Relaxed crystal structures

NaFe2O3 (P-3m1), relaxed in r2SCAN+rVV10:
{"group": "P-3m1", "cell": {"a": 3.025, "c": 7.741}, "sites": [["Na", "1a", 0, 0, 0], ["Fe", "2d", "1/3", "2/3", 0.3314], ["O", "1b", 0, 0, 0.5], ["O", "2d", "1/3", "2/3", 0.7966]]}

NaFe3O5 (C2/m), relaxed in r2SCAN+rVV10:
{"group": "C2/m", "cell": {"a": 21.335, "b": 3.018, "c": 6.02, "beta": 95.07}, "sites": [["Na", "4i", 0.6972, 0, 0.5946], ["Fe", "4i", 0.3032, 0, 0.9147], ["Fe", "4i", 0.9093, 0, 0.7091], ["Fe", "4i", 0.5516, 0, 0.7729], ["O", "4i", 0.999, 0, 0.7607], ["O", "4i", 0.4012, 0, 0.9501], ["O", "4i", 0.7917, 0, 0.1272], ["O", "4i", 0.186, 0, 0.3063], ["O", "4i", 0.5909, 0, 0.5108]]}

Na3Fe5O8 (P-4), relaxed in r2SCAN+rVV10:
{"group": "P-4", "cell": {"a": 5.073, "c": 7.769}, "sites": [["Na", "1b", 0, 0, 0.5], ["Na", "2g", 0, 0.5, 0.7679], ["Fe", "1a", 0, 0, 0], ["Fe", "1c", 0.5, 0.5, 0], ["Fe", "2g", 0, 0.5, 0.2378], ["Fe", "1d", 0.5, 0.5, 0.5], ["O", "4h", 0.2083, 0.288, 0.0928], ["O", "4h", 0.2461, 0.6809, 0.3718]]}

NaFePdF6 (R3), relaxed in r2SCAN+rVV10:
{"group": "R3", "cell": {"a": 5.48, "c": 14.087}, "sites": [["Na", "3a", 0, 0, 0.288], ["Fe", "3a", 0, 0, 0.0053], ["Pd", "3a", 0, 0, 0.506], ["F", "9b", 0.9472, 0.6898, 0.9247], ["F", "9b", 0.0736, 0.3234, 0.0789]]}

NaFePdF6 (P312), relaxed in r2SCAN+rVV10:
{"group": "P312", "cell": {"a": 5.278, "c": 4.559}, "sites": [["Fe", "1a", 0, 0, 0], ["Na", "1d", "1/3", "2/3", 0.5], ["Pd", "1f", "2/3", "1/3", 0.5], ["F", "6l", 0.3085, 0.009, 0.2382]]}

Na3Fe4O8 (P1), relaxed in r2SCAN+rVV10:
{"group": "P1", "cell": {"a": 5.28, "b": 7.384, "c": 5.234, "alpha": 89.8, "beta": 84.41, "gamma": 90.28}, "sites": [["Na", "1a", 0.4245, 0.1225, 0.49], ["Na", "1a", 0.5263, 0.8521, 1.0045], ["Na", "1a", 0.9332, 0.3941, 0.4685], ["Fe", "1a", 0.0535, 0.1203, 0.008], ["Fe", "1a", 0.923, 0.8737, 0.5182], ["Fe", "1a", 0.563, 0.3673, 0.0025], ["Fe", "1a", 0.4136, 0.6242, 0.5154], ["O", "1a", 0.0068, 0.0926, 0.3623], ["O", "1a", 0.9503, 0.9135, 0.8559], ["O", "1a", 0.5025, 0.4144, 0.3572], ["O", "1a", 0.486, 0.5742, 0.8254], ["O", "1a", 0.4017, 0.1522, 0.9334], ["O", "1a", 0.5799, 0.8337, 0.4545], ["O", "1a", 0.8988, 0.328, 0.9158], ["O", "1a", 0.1218, 0.6755, 0.4002]]}

NaFeF4 (C2), relaxed in r2SCAN+rVV10:
{"group": "C2", "cell": {"a": 10.509, "b": 9.056, "c": 5.215, "beta": 119.99}, "sites": [["Na", "2b", 0, 0.1667, 0.5], ["Na", "2a", 0, 0.6473, 0], ["Na", "2b", 0, 0.4913, 0.5], ["Fe", "2a", 0, -0.0103, 0], ["Fe", "4c", 0.7503, 0.8239, 0.2608], ["F", "4c", 0.8802, 0.8454, 0.0606], ["F", "4c", 0.8796, 0.9799, 0.57], ["F", "4c", 0.8741, 0.6797, 0.5137], ["F", "4c", 0.6398, 0.9691, -0.0116], ["F", "4c", 0.6351, 0.8257, 0.4395], ["F", "4c", 0.6238, 0.6522, -0.0053]]}

Na3Fe2S4 (Cm), relaxed in r2SCAN+rVV10:
{"group": "Cm", "cell": {"a": 12.897, "b": 5.472, "c": 6.302, "beta": 118.14}, "sites": [["Na", "2a", 0, 0, 0], ["Na", "2a", 0.2162, 0, 0.7462], ["Na", "2a", 0.5157, 0, 0.3253], ["Fe", "4b", 0.3545, 0.2566, 0.5032], ["S", "2a", 0.2448, 0, 0.2041], ["S", "2a", 0.4654, 0, 0.817], ["S", "2a", 0.7515, 0, 0.6333], ["S", "2a", 0.9769, 0, 0.4177]]}

Na5Fe4O8 (P1), relaxed in r2SCAN+rVV10:
{"group": "P1", "cell": {"a": 5.881, "b": 7.006, "c": 5.322, "alpha": 89.35, "beta": 87.75, "gamma": 90.4}, "sites": [["Na", "1a", 0.36, 0.99, 0.56], ["Na", "1a", 0.6168, 0.7832, 0.0776], ["Na", "1a", 0.9812, 0.3181, 0.5146], ["Na", "1a", 0.113, 0.549, 0.0316], ["Na", "1a", 0.7413, 0.0558, 0.6915], ["Fe", "1a", 0.097, 0.0458, 0.0631], ["Fe", "1a", 0.9538, 0.7476, 0.5405], ["Fe", "1a", 0.5976, 0.2847, 0.0933], ["Fe", "1a", 0.4801, 0.5318, 0.5866], ["O", "1a", 0.032, 0.0103, 0.4015], ["O", "1a", 0.9832, 0.8383, 0.8957], ["O", "1a", 0.5883, 0.3017, 0.4435], ["O", "1a", 0.4848, 0.4991, 0.9345], ["O", "1a", 0.42, 0.0723, 0.9916], ["O", "1a", 0.6365, 0.7603, 0.51], ["O", "1a", 0.9072, 0.2579, 0.9755], ["O", "1a", 0.1882, 0.5775, 0.478]]}

NaFe2OsO6 (R3), relaxed in r2SCAN+rVV10:
{"group": "R3", "cell": {"a": 5.19, "c": 13.659}, "sites": [["Na", "3a", 0, 0, 0.865], ["Fe", "3a", 0, 0, 0.1351], ["Fe", "3a", 0, 0, 0.3454], ["Os", "3a", 0, 0, 0.6445], ["O", "9b", 0.251, 0.9334, 0.2413], ["O", "9b", 0.6787, 0.9804, 0.7315]]}
